Relaxed crystal structures

Mg2MnWO6 (P-1), relaxed in r2SCAN+U:
{"group": "P-1", "cell": {"a": 6.133, "b": 6.062, "c": 6.067, "alpha": 91.23, "beta": 92.04, "gamma": 90.94}, "sites": [["W", "1a", 0, 0, 0], ["W", "1h", 0.5, 0.5, 0.5], ["Mn", "2i", 0.2498, 0.4365, 0.9437], ["Mg", "2i", 0.9381, 0.2519, 0.4386], ["Mg", "2i", 0.4363, 0.9398, 0.2487], ["O", "2i", 0.4289, 0.5872, 0.2022], ["O", "2i", 0.202, 0.4269, 0.5534], ["O", "2i", 0.5662, 0.2021, 0.4169], ["O", "2i", 0.2976, 0.0816, 0.951], ["O", "2i", 0.9542, 0.2967, 0.1027], ["O", "2i", 0.0927, 0.9409, 0.2979]]}
